Relaxed structures from a DFT study of these cases:
- the reaction C4H10O3P* → C4H10O2P* + O* at a full inhibitor layer of butylphosphonic acid (bound by BuPO3H2 → PC4H10O3* + H*; 3.8 per nm²) on bare C54-TiSi2(001)
- the reaction C4H10O3P* → C4H9* + HO3P* at a full inhibitor layer of butylphosphonic acid (bound by BuPO3H2 → PC4H10O3* + H*; 3.8 per nm²) on bare C54-TiSi2(001)

They can include metastable forms and reference structures, such as a clean host or a free molecule. Learned potentials proposed many of the starting structures, and made any amorphous part.

A slab (C24H66O18P6Si64Ti32), relaxed in r2SCAN+rVV10 with the first 48 atoms held:
210
Lattice="12.5473 0 0 -1.763 12.492 0 0 0 30" pbc="T T F"
Si 4.962 0.254 6
Ti 2.242 0.781 6
Si 12.07 1.307 6
Si 9.447 1.816 6
Ti 6.727 2.342 6
Si 4.008 2.869 6
Si 1.384 3.377 6
Ti 11.212 3.904 6
Si 8.493 4.43 6
Si 5.869 4.939 6
Ti 3.15 5.465 6
Si 0.43 5.992 6
Si 10.354 6.5 6
Ti 7.634 7.027 6
Si 4.915 7.553 6
Si 2.292 8.062 6
Ti -0.428 8.588 6
Si 9.4 9.115 6
Si 6.776 9.623 6
Ti 4.057 10.15 6
Si 1.338 10.676 6
Si -1.286 11.184 6
Ti 8.542 11.711 6
Si 5.822 12.238 6
Ti 0 0 8.127
Si 9.828 0.527 8.127
Si 7.204 1.035 8.127
Ti 4.485 1.562 8.127
Si 1.765 2.088 8.127
Si 11.689 2.596 8.127
Ti 8.97 3.123 8.127
Si 6.25 3.65 8.127
Si 3.627 4.158 8.127
Ti 0.907 4.684 8.127
Si 10.735 5.211 8.127
Si 8.112 5.719 8.127
Ti 5.392 6.246 8.127
Si 2.673 6.773 8.127
Si 0.049 7.281 8.127
Ti 9.877 7.808 8.127
Si 7.158 8.334 8.127
Si 4.534 8.842 8.127
Ti 1.815 9.369 8.127
Si -0.905 9.896 8.127
Si 9.019 10.404 8.127
Ti 6.299 10.931 8.127
Si 3.58 11.457 8.127
Si 0.956 11.965 8.127
Si 8.165 2.036 10.222
Si 5.255 2.71 10.249
Ti 2.687 3.118 10.233
Si 9.875 4.236 10.217
Si 8.914 6.82 10.245
Ti 3.614 7.777 10.214
Si 9.932 11.357 10.23
Si 3.563 0.551 10.348
Si 0.925 1.022 10.297
Ti 10.752 1.543 10.346
Si 0.009 3.604 10.264
Si 4.443 5.24 10.288
Si 1.842 5.668 10.321
Ti -0.861 6.239 10.256
Si 6.298 7.311 10.253
Si 0.905 8.251 10.272
Si 10.813 8.841 10.267
Ti 8.056 9.409 10.313
Si 5.328 9.915 10.252
Si 2.745 10.365 10.297
Ti 0.065 10.893 10.304
Si 7.241 11.952 10.311
Ti 7.173 4.665 10.408
Ti 4.491 12.489 10.381
Si 6.698 2.242 12.053
H 3.974 12.08 12.136
Si 10.244 3.144 12.258
Si -0.352 4.81 12.288
Si 6.691 6.223 12.348
Si 4.054 6.501 12.336
Si 8.637 8.033 12.302
Si 2.96 8.961 12.313
Si 9.597 12.463 12.263
Si 2.889 1.83 12.375
Si 2.126 4.285 12.429
Ti 9.601 5.636 12.396
Si 11.249 7.56 12.371
Si 0.518 9.402 12.364
Si 5.55 11.336 12.382
Si -0.468 12.304 12.419
Ti 5.747 8.663 12.457
Ti 2.085 11.586 12.47
Ti 0.29 2.276 12.595
Ti 4.754 3.974 12.55
Ti 1.389 6.901 12.601
Ti 10.444 10.053 12.58
Si 7.835 10.719 12.616
Ti 8.859 0.908 12.663
H 4.144 9.65 13.122
Si 8.056 3.916 13.166
H 4.045 2.15 13.347
H 10.743 6.609 13.633
H 5.666 12.451 13.562
H 8.945 5.196 13.98
O 2.647 11.689 14.294
O 12.084 2.073 14.424
O 6.055 8.675 14.448
O 7.797 10.532 14.369
O 9.71 1.097 14.464
O 5.03 4.174 14.535
O 1.466 6.775 14.575
O 10.428 9.649 14.579
O 7.494 3.772 14.752
H 9.122 8.718 15.222
P 7.119 9.423 15.217
P 10.875 1.668 15.289
H 3.878 5.268 15.257
O 5.886 1.94 15.391
P 6.09 3.41 15.368
H 10.07 3.876 15.426
O 0.194 9.501 15.408
H 2.238 0.289 15.682
H 3.57 1.449 15.681
O 3.293 8.147 15.728
O 8.272 8.445 15.657
P 2.377 6.892 15.78
P -1.227 10.042 15.776
P 2.591 11.771 15.832
H 0.994 9.939 15.874
O 3.314 5.66 15.97
H 2.906 9.05 15.98
H 5.957 0.641 16.058
O -1.216 11.508 16.091
C 3.168 0.564 16.185
C 10.246 3.091 16.169
H 5.726 10.947 16.215
H 10.291 12.445 16.196
O 11.312 0.673 16.386
O 3.978 12.196 16.404
H 9.257 2.799 16.539
O 2.255 10.421 16.451
C 6.41 10.204 16.638
H 7.623 5.62 16.692
H 5.977 6.222 16.65
H -0.447 3.889 16.95
H 10.946 8.028 16.95
C 6.133 4.093 17.022
H 8.301 11.197 17.027
H 0.651 6.113 17.141
H 5.767 9.479 17.146
C 6.643 5.524 17.171
H 10.398 5.652 17.232
H 0.85 7.853 17.244
C 10.824 9.083 17.218
H 1.035 1.829 17.259
H 2.404 2.923 17.315
C 11.101 3.621 17.314
C 1.395 6.906 17.267
H 5.116 3.994 17.421
H 9.761 9.235 17.415
H 8.341 0.35 17.488
H 6.761 3.405 17.601
C 7.413 10.877 17.58
C 2.903 0.859 17.656
C 1.958 2.048 17.806
C 10.431 4.831 17.959
H 11.245 2.832 18.06
H 4.09 7.598 18.146
H 0.696 12.469 18.131
H 3.845 1.063 18.179
H 9.386 4.58 18.17
H 0.13 9.71 18.193
H 7.751 10.157 18.332
C 6.817 12.105 18.263
H 8.324 7.367 18.4
H 6.704 8.052 18.435
C -0.902 9.451 18.466
H 2.584 5.737 18.64
C 6.749 5.9 18.646
C 2.159 6.745 18.586
H 2.879 8.78 18.592
H -1.595 11.481 18.613
H 5.862 11.839 18.73
H 10.48 0.478 18.828
C 3.255 7.78 18.832
C 7.342 7.282 18.872
H -0.389 5.525 19.081
H 5.755 5.841 19.104
H -0.831 8.57 19.114
H 7.362 5.15 19.16
C 11.106 5.284 19.245
C 9.525 0.221 19.29
C 1.637 2.37 19.257
H 0.974 3.234 19.34
C 11.042 10.604 19.261
H 1.426 6.815 19.397
H 10.022 10.333 19.556
H 9.104 1.129 19.73
H 1.142 1.524 19.743
H 10.62 6.17 19.661
H 2.545 2.591 19.825
H 7.451 7.504 19.936
H 11.068 4.496 20.002
H 7.961 12.013 20.106
H 0.329 11.249 20.222
C 3.752 7.744 20.271
H 4.579 8.44 20.424
H 4.101 6.746 20.545
C -0.684 10.942 20.496
H 2.954 8.015 20.966
H -1.135 11.755 21.067
H -0.598 10.077 21.16

A slab (C24H66O18P6Si64Ti32), relaxed in r2SCAN+rVV10 with the first 48 atoms held:
210
Lattice="12.5473 0 0 -1.763 12.492 0 0 0 30" pbc="T T F"
Si 4.962 0.254 6
Ti 2.242 0.781 6
Si 12.07 1.307 6
Si 9.447 1.816 6
Ti 6.727 2.342 6
Si 4.008 2.869 6
Si 1.384 3.377 6
Ti 11.212 3.904 6
Si 8.493 4.43 6
Si 5.869 4.939 6
Ti 3.15 5.465 6
Si 0.43 5.992 6
Si 10.354 6.5 6
Ti 7.634 7.027 6
Si 4.915 7.553 6
Si 2.292 8.062 6
Ti -0.428 8.588 6
Si 9.4 9.115 6
Si 6.776 9.623 6
Ti 4.057 10.15 6
Si 1.338 10.676 6
Si -1.286 11.184 6
Ti 8.542 11.711 6
Si 5.822 12.238 6
Ti 0 0 8.127
Si 9.828 0.527 8.127
Si 7.204 1.035 8.127
Ti 4.485 1.562 8.127
Si 1.765 2.088 8.127
Si 11.689 2.596 8.127
Ti 8.97 3.123 8.127
Si 6.25 3.65 8.127
Si 3.627 4.158 8.127
Ti 0.907 4.684 8.127
Si 10.735 5.211 8.127
Si 8.112 5.719 8.127
Ti 5.392 6.246 8.127
Si 2.673 6.773 8.127
Si 0.049 7.281 8.127
Ti 9.877 7.808 8.127
Si 7.158 8.334 8.127
Si 4.534 8.842 8.127
Ti 1.815 9.369 8.127
Si -0.905 9.896 8.127
Si 9.019 10.404 8.127
Ti 6.299 10.931 8.127
Si 3.58 11.457 8.127
Si 0.956 11.965 8.127
Si 8.165 2.036 10.222
Si 5.254 2.709 10.249
Ti 2.686 3.118 10.233
Si 9.876 4.237 10.217
Si 8.915 6.819 10.245
Ti 3.614 7.777 10.214
Si 9.932 11.356 10.23
Si 3.563 0.551 10.348
Si 0.924 1.022 10.298
Ti 10.752 1.543 10.347
Si 0.009 3.604 10.264
Si 4.444 5.24 10.287
Si 1.842 5.669 10.321
Ti -0.861 6.24 10.256
Si 6.3 7.31 10.253
Si 0.904 8.252 10.272
Si 10.812 8.841 10.267
Ti 8.056 9.409 10.313
Si 5.329 9.915 10.252
Si 2.745 10.366 10.297
Ti 0.064 10.893 10.303
Si 7.24 11.952 10.311
Ti 7.173 4.665 10.408
Ti 4.491 12.489 10.381
Si 6.7 2.243 12.053
H 3.974 12.08 12.138
Si 10.242 3.144 12.259
Si -0.352 4.811 12.288
Si 6.686 6.221 12.349
Si 4.052 6.5 12.336
Si 8.635 8.032 12.302
Si 2.96 8.962 12.312
Si 9.597 12.462 12.263
Si 2.889 1.827 12.374
Si 2.126 4.287 12.428
Ti 9.602 5.636 12.396
Si 11.251 7.561 12.371
Si 0.518 9.403 12.364
Si 5.551 11.335 12.382
Si -0.469 12.303 12.42
Ti 5.747 8.662 12.457
Ti 2.083 11.586 12.472
Ti 0.289 2.276 12.593
Ti 4.753 3.975 12.552
Ti 1.39 6.902 12.6
Ti 10.443 10.052 12.581
Si 7.835 10.717 12.616
Ti 8.86 0.907 12.665
H 4.143 9.649 13.123
Si 8.052 3.923 13.166
H 4.044 2.148 13.347
H 10.745 6.612 13.634
H 5.666 12.451 13.563
H 8.946 5.2 13.981
O 2.645 11.686 14.297
O 12.085 2.074 14.423
O 6.054 8.675 14.449
O 7.798 10.529 14.371
O 9.713 1.094 14.465
O 5.026 4.169 14.539
O 1.465 6.777 14.574
O 10.428 9.648 14.579
O 7.492 3.778 14.753
H 9.119 8.71 15.224
P 7.118 9.422 15.218
P 10.877 1.669 15.289
H 3.873 5.269 15.259
O 5.895 1.936 15.388
P 6.09 3.408 15.369
H 10.063 3.874 15.421
O 0.192 9.497 15.413
H 2.238 0.3 15.675
H 3.575 1.454 15.681
O 3.285 8.149 15.739
O 8.268 8.442 15.66
P 2.371 6.892 15.782
P -1.229 10.043 15.776
P 2.586 11.772 15.834
H 0.991 9.94 15.879
O 3.31 5.662 15.972
H 2.897 9.051 15.989
H 5.956 0.639 16.059
O -1.214 11.51 16.084
C 3.167 0.571 16.183
C 10.242 3.091 16.166
H 5.725 10.947 16.214
H 10.295 12.449 16.195
O 11.318 0.677 16.387
O 3.974 12.195 16.407
H 9.256 2.795 16.538
O 2.246 10.426 16.458
C 6.41 10.206 16.639
H 7.61 5.624 16.69
H 5.961 6.217 16.661
H -0.452 3.896 16.944
C 6.13 4.088 17.024
H 10.936 8.034 16.955
H 8.299 11.204 17.024
H 0.635 6.112 17.132
H 5.768 9.481 17.149
H 1.039 1.852 17.247
C 6.634 5.521 17.176
H 10.393 5.659 17.219
H 0.844 7.85 17.249
C 10.816 9.09 17.22
H 2.416 2.934 17.313
C 11.097 3.628 17.309
C 1.383 6.9 17.266
H 5.115 3.982 17.424
H 9.755 9.247 17.415
H 8.331 0.352 17.481
H 6.762 3.402 17.601
C 7.412 10.883 17.579
C 2.897 0.866 17.653
C 1.96 2.061 17.799
C 10.423 4.84 17.948
H 11.241 2.843 18.058
H 0.68 12.479 18.123
H 3.838 1.061 18.181
H 9.376 4.589 18.153
H 4.083 7.557 18.157
H 0.125 9.71 18.194
H 7.751 10.165 18.333
C 6.814 12.111 18.259
H 8.312 7.369 18.397
H 6.689 8.046 18.448
C -0.909 9.459 18.467
H 2.555 5.711 18.636
C 2.142 6.724 18.586
H 2.885 8.75 18.606
H -1.589 11.494 18.602
C 6.747 5.893 18.651
H 5.862 11.844 18.731
H 10.473 0.501 18.809
C 3.249 7.744 18.841
C 7.334 7.277 18.877
H -0.403 5.531 19.079
H 5.757 5.827 19.115
H -0.844 8.581 19.12
H 7.367 5.145 19.158
C 11.091 5.294 19.237
C 9.523 0.239 19.278
C 1.633 2.383 19.25
H 0.975 3.251 19.331
C 11.041 10.62 19.256
H 1.407 6.798 19.396
H 10.606 6.183 19.647
H 10.019 10.358 19.551
H 9.098 1.145 19.717
H 1.13 1.54 19.731
H 2.539 2.597 19.823
H 7.45 7.494 19.941
H 11.045 4.509 19.996
H 7.969 12.036 20.096
H 0.333 11.252 20.216
C 3.739 7.695 20.282
H 4.579 8.375 20.441
C -0.684 10.959 20.49
H 4.069 6.689 20.554
H 2.943 7.978 20.975
H -1.127 11.782 21.053
H -0.609 10.099 21.161
